Relaxed surfaces of Al2SbAs (I-42d)

Miller indices refer to the conventional cell with roughly a = 6.0 Å, c = 11.9 Å. A slab's termination, or an adsorbate's site, needn't be the most stable one. Unless it was free, the lattice is the bulk crystal's, which may come from another functional.

A (001) slab (12 Al, 6 As and 6 Sb atoms), relaxed in r2SCAN+rVV10:
24
Lattice="5.9142 0 0 0 5.9142 0 0 0 31.9556" pbc="T T F"
Sb 0.211 2.745 8.391
As 2.77 0.186 8.585
Al 4.183 4.282 8.806
Al 4.457 1.341 10.038
Al 1.41 4.604 10.044
Sb 2.971 2.99 11.539
As 5.893 0.009 11.576
Al 1.323 1.487 13.014
Al 4.583 4.462 13.047
Sb 2.954 0.029 14.51
As 0.007 2.976 14.5
Al 4.436 1.658 15.978
Al 1.479 4.304 15.978
Sb 0.003 0.029 17.446
As 2.951 2.976 17.456
Al 1.635 1.487 18.941
Al 4.289 4.462 18.909
As 2.978 0.009 20.38
Sb 5.9 2.99 20.417
Al 4.414 1.341 21.918
Al 1.547 4.604 21.912
Al 4.688 4.282 23.15
As 0.187 0.186 23.371
Sb 2.746 2.745 23.565

A (103) slab (32 Al, 16 As and 16 Sb atoms), relaxed in r2SCAN+rVV10:
64
Lattice="5.9142 0 0 0 21.2992 0 0 0 27.3681" pbc="T T F"
As 3.169 8.883 7.368
As 5.123 19.101 7.866
Sb 5.67 2.384 7.968
Al 2.469 6.569 7.999
Sb 3.262 13.012 7.985
Al 2 10.683 8.467
Al 4.452 0.079 8.565
Al 4.065 4.51 8.727
Sb 0.036 6.425 9.096
Al 2.022 15.035 9.113
Sb 3.134 17.551 9.169
Al 4.542 8.671 9.383
Al 1.08 19.288 9.571
As 0.082 10.608 9.992
As 2.518 21.285 10.035
Al 1.228 2.11 10.235
Al 4.696 12.71 10.242
As 2.788 3.983 10.81
As 0.137 14.794 10.75
Al 1.423 5.953 11.308
Al 4.487 16.689 11.352
Sb 3.002 8.132 11.542
Sb 5.815 18.863 11.864
Al 1.414 10.195 12.045
Al 4.01 20.88 12.051
Sb 5.694 1.597 12.41
Sb 3.08 12.277 12.374
Al 4.212 3.743 12.803
Al 1.529 14.392 12.804
As 5.784 5.647 13.209
As 2.989 16.32 13.287
Al 4.597 7.747 13.588
Al 1.639 18.367 13.78
As 0.032 9.794 14.082
As 2.827 20.468 14.159
Al 1.255 1.073 14.565
Al 4.486 11.722 14.564
Sb 2.737 3.218 14.958
Sb 0.123 13.837 14.994
Al 1.052 5.235 15.317
Al 4.371 15.919 15.323
Sb 2.858 7.251 15.504
Sb 0.045 17.983 15.826
Al 1.529 9.426 16.016
Al 4.38 20.162 16.06
As 5.745 0.832 16.558
As 3.094 11.321 16.618
Al 4.185 2.706 17.133
Al 1.739 13.405 17.126
As 5.475 4.83 17.333
As 3.039 15.506 17.376
Al 4.037 6.826 17.797
Al 1.585 17.443 17.985
Sb 0.177 8.563 18.199
Al 4.979 11.08 18.255
Sb 2.993 19.69 18.272
Al 1.108 0.305 18.641
Al 1.494 4.736 18.803
Al 4.957 15.432 18.901
Sb 2.713 2.432 19.4
Sb 0.305 13.103 19.383
Al 5.426 19.546 19.369
As 2.166 7.013 19.502
As 0.212 17.232 20.001

A (110) slab (20 Al, 10 As and 10 Sb atoms), relaxed in r2SCAN+rVV10 with the first 16 atoms held:
40
Lattice="7.2252 0 0 -2.3841 6.8205 0 0 0 33.3185" pbc="T T F"
Al 3.558 2.468 13.413
As 3.613 0 13.523
Sb -1.192 3.41 13.523
Al -1.119 6.057 13.633
Al 2.493 6.057 15.504
As 0 0 15.614
Sb 2.421 3.41 15.614
Al -0.054 2.468 15.724
Al -1.247 5.878 17.595
Sb 3.613 0 17.705
As -1.192 3.41 17.705
Al 3.685 2.647 17.815
Al 0.073 2.647 19.686
Sb 0 0 19.796
As 2.421 3.41 19.796
Al 2.366 5.878 19.906
Sb 2.591 3.259 6.945
As -2.248 6.746 7.065
Al 2.872 5.76 7.688
Al 0.299 2.236 7.802
Al -1.25 5.89 9.148
Al 3.647 2.67 9.343
As 6.025 3.416 9.327
Sb 3.592 0.014 9.387
Al 0.077 2.643 11.33
As 2.437 3.4 11.404
Sb -2.364 6.802 11.411
Al 2.378 5.869 11.566
Al 3.57 2.459 21.753
Sb -1.172 3.392 21.908
As 1.245 6.81 21.914
Al -1.115 6.054 21.989
Sb 2.4 3.425 23.932
As 7.217 0.006 23.991
Al 2.455 6.08 23.976
Al -0.058 2.48 24.17
Al -0.893 5.646 25.516
Al 4.064 2.35 25.63
As -1.056 3.336 26.253
Sb 1.399 6.669 26.374

A (102) slab (32 Al, 16 As and 16 Sb atoms), relaxed in r2SCAN+rVV10 with the first 18 atoms held:
64
Lattice="5.9142 0 0 0 16.6963 0 0 0 29.1084" pbc="T T F"
Al 4.436 6.135 11.533
Al 1.479 4.26 13.401
Sb 2.957 2.063 13.511
As 2.957 6.237 13.511
Al 1.634 8.324 13.511
As 2.957 10.412 13.511
Sb 2.957 14.586 13.511
Al 1.323 16.673 13.511
Al 1.479 12.389 13.62
Al 4.436 10.514 15.488
Sb 0 4.143 15.598
Al 4.28 6.23 15.598
Sb 0 8.317 15.598
As 0 12.491 15.598
Al 4.591 14.578 15.598
As 0 16.665 15.598
Al 4.436 1.945 15.707
Al 1.479 0.071 17.575
Sb 0.156 12.464 6.931
Sb 0.214 16.694 6.928
As 0.203 4.232 7.079
As 0.141 8.348 7.078
Al 4.916 2.22 7.663
Al 4.993 6.267 7.739
Al 4.763 14.607 7.749
Al 4.841 10.307 7.821
Al 1.437 8.456 9.17
Al 1.583 12.493 9.204
Al 1.306 4.179 9.28
Sb 2.926 6.271 9.346
As 2.936 10.422 9.346
Al 1.45 16.567 9.31
Sb 2.931 2.078 9.353
As 2.937 14.579 9.352
Al 4.438 14.698 11.331
Al 4.603 2.058 11.436
As 0.01 4.156 11.41
Sb 0.009 8.336 11.423
Al 4.283 10.43 11.436
Sb 0.029 12.505 11.389
As 0.028 16.672 11.379
As 2.967 2.049 17.698
Al 1.645 4.148 17.672
As 2.985 6.23 17.73
Sb 2.986 10.397 17.719
Al 1.326 12.472 17.672
Sb 2.967 14.566 17.685
Al 1.481 8.204 17.778
Al 4.263 2.027 19.829
Sb 5.888 4.128 19.755
Al 4.407 6.335 19.798
As 5.894 8.323 19.757
As 5.894 12.481 19.763
Sb 5.883 16.631 19.763
Al 4.54 10.409 19.905
Al 4.394 14.446 19.939
Al 1.884 12.596 21.288
Al 1.959 3.985 21.445
Al 1.805 8.295 21.36
Al 2.036 16.635 21.369
As 3.16 1.974 22.03
As 3.098 14.554 22.03
Sb 3.171 6.208 22.181
Sb 3.113 10.438 22.177
